Relaxed structures: Pnnm Zr2Se(010) on P63/mmc Ho(10-11)

1 cell of Zr2Se(010) on 2 of Ho(10-11), with [001] along [1-210]; the film is strained by +0.4% and −0.6% in the plane and +0.3% along its normal. The learned potential PET-MAD placed the film on the substrate, for up to three pairs of terminations. DFT then relaxed up to 6 Å on each side of the interface, with the rest of the substrate held and the rest of the film rigid, and the same atoms of each slab alone.

The interface (20 Ho, 12 Se and 24 Zr atoms), relaxed in r2SCAN+rVV10:
56
Lattice="3.5947 0 0 0 12.7161 0 0 0 40.96" pbc="T T F"
Ho 0.003 1.012 6.604
Ho 1.801 7.37 6.604
Ho 3.592 4.426 7.046
Ho 1.795 10.784 7.046
Ho 1.798 2.494 9.238
Ho 0 8.852 9.238
Ho 1.796 5.913 9.712
Ho 3.594 12.271 9.712
Ho 0 4.01 12.069
Ho 1.797 10.368 12.069
Ho 1.797 1.085 12.522
Ho 0 7.443 12.522
Ho 1.802 5.551 14.897
Ho 0.003 11.844 14.864
Ho 1.8 8.902 15.005
Ho 0.009 2.676 15.263
Ho 1.809 0.852 17.482
Ho 0.009 7.277 17.554
Ho 1.81 10.203 17.979
Ho 1.81 4.117 18.093
Se 0.013 12.069 19.247
Zr 0.013 2.067 20.083
Se 0.014 4.912 20.276
Zr 1.811 7.037 20.384
Zr 0.014 9.522 20.588
Zr 1.811 12.39 21.327
Zr 1.812 3.685 22.058
Zr 0.014 6.513 22.899
Zr 1.812 9.101 22.987
Se 0.014 11.151 23.011
Zr 0.015 1.29 23.433
Se 0.015 4.048 24.094
Zr 1.811 11.884 24.916
Se 1.811 7.084 24.977
Zr 0.016 9.077 25.594
Zr 1.814 2.716 25.712
Se 0.016 0.721 26.329
Zr 0.013 5.538 26.389
Se 1.814 10.403 27.221
Zr 1.812 7.67 27.854
Zr 0.015 2.745 28.348
Zr 1.812 0.146 28.4
Se 1.811 4.83 28.36
Zr 0.017 9.914 29.246
Zr 0.013 6.188 29.937
Zr 0.017 0.564 30.829
Zr 1.812 3.195 30.84
Se 1.815 11.238 30.979
Zr 1.813 8.41 31.364
Se 1.811 5.669 31.912
Zr 0.017 10.439 32.903
Se 0.011 2.47 33.001
Zr 1.812 0.366 33.179
Zr 0.014 6.899 33.542
Zr 1.807 4.261 34.073
Se 1.812 8.845 34.268

The slab of P63/mmc Ho(10-11) alone (20 Ho atoms), relaxed in r2SCAN+rVV10:
20
Lattice="3.5947 0 0 0 12.7161 0 0 0 25.6" pbc="T T F"
Ho 0.003 1.012 7.109
Ho 1.801 7.37 7.109
Ho 3.592 4.426 7.551
Ho 1.795 10.784 7.551
Ho 1.798 2.494 9.743
Ho 0 8.852 9.743
Ho 1.796 5.913 10.218
Ho 3.594 12.271 10.218
Ho 0 4.01 12.574
Ho 1.797 10.368 12.574
Ho 1.797 1.085 13.027
Ho 0 7.443 13.027
Ho 1.798 5.542 15.288
Ho 0 11.9 15.288
Ho 0 2.581 15.753
Ho 1.797 8.939 15.753
Ho 1.797 0.662 17.913
Ho 0.001 7.02 17.912
Ho 1.799 4.144 18.296
Ho 3.593 10.501 18.296

The strained slab of Pnnm Zr2Se(010) alone (12 Se and 24 Zr atoms), relaxed in r2SCAN+rVV10:
36
Lattice="3.5947 0 0 0 12.7161 0 0 0 28" pbc="T T F"
Se 0.022 12.095 6.524
Zr 0.022 1.944 7.386
Se 0.022 4.811 7.502
Zr 1.82 6.97 7.649
Zr 0.022 9.601 7.685
Zr 1.819 12.439 8.556
Zr 1.82 3.627 9.251
Zr 0.022 6.487 10.083
Zr 1.819 9.092 10.103
Se 0.022 11.153 10.194
Zr 0.022 1.293 10.631
Se 0.023 4.031 11.289
Zr 1.818 11.864 12.107
Se 1.818 7.064 12.168
Zr 0.023 9.057 12.785
Zr 1.821 2.696 12.903
Se 0.023 0.701 13.52
Zr 0.02 5.518 13.58
Se 1.821 10.383 14.412
Zr 1.819 7.65 15.045
Zr 0.022 2.725 15.539
Zr 1.819 0.126 15.591
Se 1.818 4.81 15.551
Zr 0.025 9.893 16.437
Zr 0.02 6.167 17.128
Zr 0.025 0.544 18.02
Zr 1.82 3.175 18.031
Se 1.823 11.218 18.171
Zr 1.82 8.39 18.555
Se 1.818 5.649 19.103
Zr 0.025 10.419 20.094
Se 0.018 2.45 20.192
Zr 1.819 0.346 20.37
Zr 0.021 6.879 20.733
Zr 1.814 4.241 21.264
Se 1.819 8.825 21.459

The interface (20 Ho, 12 Se and 24 Zr atoms), relaxed in r2SCAN+rVV10:
56
Lattice="3.5947 0 0 0 12.7161 0 0 0 43.2" pbc="T T F"
Ho 0.003 1.012 7.455
Ho 1.801 7.37 7.455
Ho 3.592 4.426 7.897
Ho 1.795 10.784 7.897
Ho 1.798 2.494 10.089
Ho 0 8.852 10.089
Ho 1.796 5.913 10.563
Ho 3.594 12.271 10.563
Ho 0 4.01 12.92
Ho 1.797 10.368 12.92
Ho 1.797 1.085 13.373
Ho 0 7.443 13.373
Ho 0.001 11.902 15.507
Ho 1.797 5.568 15.754
Ho 0 2.632 16.065
Ho 1.799 8.887 16.138
Ho 1.798 0.586 18.198
Ho 0.001 10.54 18.484
Ho 0.001 7.104 18.89
Ho 1.798 3.982 19.006
Se 1.798 1.536 20.811
Zr 1.799 9.331 20.76
Zr 0.001 12.207 21.31
Zr 1.798 5.757 21.582
Zr 0.001 3.138 22.122
Se 0.001 7.782 22.083
Se 1.798 10.934 22.963
Zr 1.798 0.984 23.634
Se 1.798 3.825 24.077
Zr 0.001 5.865 24.129
Zr 1.799 8.475 24.176
Zr 0.001 11.425 24.986
Zr 0 2.519 25.741
Zr 1.799 5.421 26.593
Zr 0.002 8.015 26.638
Se 1.8 10.097 26.632
Zr 1.796 0.227 27.135
Se 1.797 2.96 27.769
Zr 0.003 10.803 28.595
Se 0.003 6.001 28.658
Zr 1.798 7.994 29.278
Zr 0.001 1.636 29.393
Se 1.798 12.357 30.008
Zr 1.801 4.456 30.074
Se 0 9.32 30.867
Zr 0.001 6.585 31.513
Se 0.004 3.738 32.003
Zr 1.8 1.669 32.061
Zr 0.002 11.764 32.098
Zr 1.796 8.9 32.913
Zr 1.8 5.098 33.603
Zr 3.592 2.217 34.465
Zr 1.789 12.278 34.505
Se 3.59 10.162 34.608
Zr 0 7.286 34.833
Se 0 4.687 35.639

The strained slab of Pnnm Zr2Se(010) alone (12 Se and 24 Zr atoms), relaxed in r2SCAN+rVV10:
36
Lattice="3.5947 0 0 0 12.7161 0 0 0 28" pbc="T T F"
Se 1.798 1.367 6.542
Zr 1.798 9.509 6.678
Zr 0.001 12.103 7.183
Zr 1.798 5.596 7.534
Se 0.001 7.766 7.841
Zr 0 3.002 7.884
Se 1.798 10.923 8.863
Zr 1.798 0.969 9.434
Se 1.798 3.805 9.818
Zr 0.001 5.836 9.94
Zr 1.798 8.45 9.982
Zr 0.001 11.425 10.85
Zr 0 2.532 11.538
Zr 1.799 5.414 12.409
Se 1.799 10.09 12.448
Zr 0.002 8.008 12.455
Zr 1.796 0.22 12.951
Se 1.797 2.953 13.586
Zr 0.003 10.796 14.412
Se 0.003 5.994 14.475
Zr 1.798 7.987 15.095
Zr 0 1.629 15.21
Se 1.798 12.349 15.825
Zr 1.801 4.449 15.89
Se 0 9.313 16.684
Zr 0 6.578 17.33
Se 0.003 3.731 17.82
Zr 1.8 1.661 17.878
Zr 0.001 11.757 17.915
Zr 1.796 8.893 18.73
Zr 1.799 5.091 19.419
Zr 3.592 2.21 20.282
Zr 1.789 12.271 20.322
Se 3.59 10.155 20.425
Zr 3.594 7.279 20.649
Se 0 4.68 21.456

The interface (20 Ho, 12 Se and 24 Zr atoms), relaxed in r2SCAN+rVV10:
56
Lattice="3.5947 0 0 0 12.7161 0 0 0 43.2" pbc="T T F"
Ho 0.003 1.012 6.815
Ho 1.801 7.37 6.815
Ho 3.592 4.426 7.257
Ho 1.795 10.784 7.257
Ho 1.798 2.494 9.449
Ho 0 8.852 9.449
Ho 1.796 5.913 9.923
Ho 3.594 12.271 9.923
Ho 0 4.01 12.28
Ho 1.797 10.368 12.28
Ho 1.797 1.085 12.733
Ho 0 7.443 12.733
Ho 3.594 11.883 14.894
Ho 1.794 5.317 15.129
Ho 1.796 8.975 15.124
Ho 3.589 2.374 16.24
Ho 3.59 7.29 17.327
Ho 1.792 11.078 17.684
Ho 1.789 4.353 19.002
Se 3.588 9.473 19.274
Ho 3.587 1.232 19.634
Zr 1.79 7.567 20.013
Zr 1.79 10.903 20.787
Se 3.587 5.81 21.193
Zr 3.588 8.663 22.131
Zr 1.789 0.915 22.47
Zr 3.586 3.411 22.458
Se 3.587 11.541 22.7
Zr 1.79 6.295 23.351
Zr 1.79 10.129 24.216
Zr 3.586 0.326 25.049
Zr 1.788 2.926 24.987
Se 3.586 4.994 25.023
Zr 3.589 7.813 25.546
Se 3.589 10.546 26.183
Zr 1.787 5.673 27.009
Se 1.787 0.874 27.07
Zr 3.587 2.867 27.687
Zr 1.79 9.222 27.805
Se 3.587 7.226 28.422
Zr 3.584 12.044 28.482
Se 1.79 4.192 29.314
Zr 1.788 1.459 29.947
Se 1.788 11.352 30.448
Zr 1.788 6.668 30.481
Zr 3.587 9.27 30.46
Zr 3.586 3.739 31.302
Zr 3.585 12.674 32.121
Zr 1.787 9.777 32.844
Se 1.789 5.128 32.927
Zr 3.583 7.243 32.953
Zr 1.789 2.246 33.35
Se 1.789 12.133 34.223
Zr 3.588 4.267 34.767
Zr 3.586 1.077 35.386
Se 1.789 2.906 36.259

The strained slab of Pnnm Zr2Se(010) alone (12 Se and 24 Zr atoms), relaxed in r2SCAN+rVV10:
36
Lattice="3.5947 0 0 0 12.7161 0 0 0 30.24" pbc="T T F"
Se 3.586 9.33 6.636
Zr 1.788 7.458 7.439
Zr 1.788 10.731 8.102
Se 3.585 5.792 8.644
Zr 3.586 8.636 9.491
Zr 1.788 0.872 9.835
Zr 3.584 3.435 10.045
Se 3.586 11.495 9.987
Zr 1.788 6.321 10.754
Zr 1.789 10.149 11.568
Zr 3.584 0.338 12.363
Zr 1.787 2.96 12.41
Se 3.584 5.028 12.436
Zr 3.587 7.846 12.92
Se 3.587 10.579 13.557
Se 1.785 0.906 14.444
Zr 1.786 5.706 14.383
Zr 3.585 2.9 15.061
Zr 1.788 9.254 15.179
Se 3.585 7.259 15.796
Zr 3.582 12.076 15.856
Se 1.788 4.225 16.688
Zr 1.787 1.492 17.321
Zr 3.585 9.303 17.834
Se 1.786 11.385 17.822
Zr 1.787 6.701 17.855
Zr 3.584 3.772 18.676
Zr 3.583 12.707 19.495
Zr 1.786 9.81 20.218
Se 1.787 5.161 20.301
Zr 3.581 7.276 20.327
Zr 1.788 2.279 20.724
Se 1.788 12.166 21.597
Zr 3.586 4.3 22.141
Zr 3.584 1.11 22.76
Se 1.787 2.939 23.633
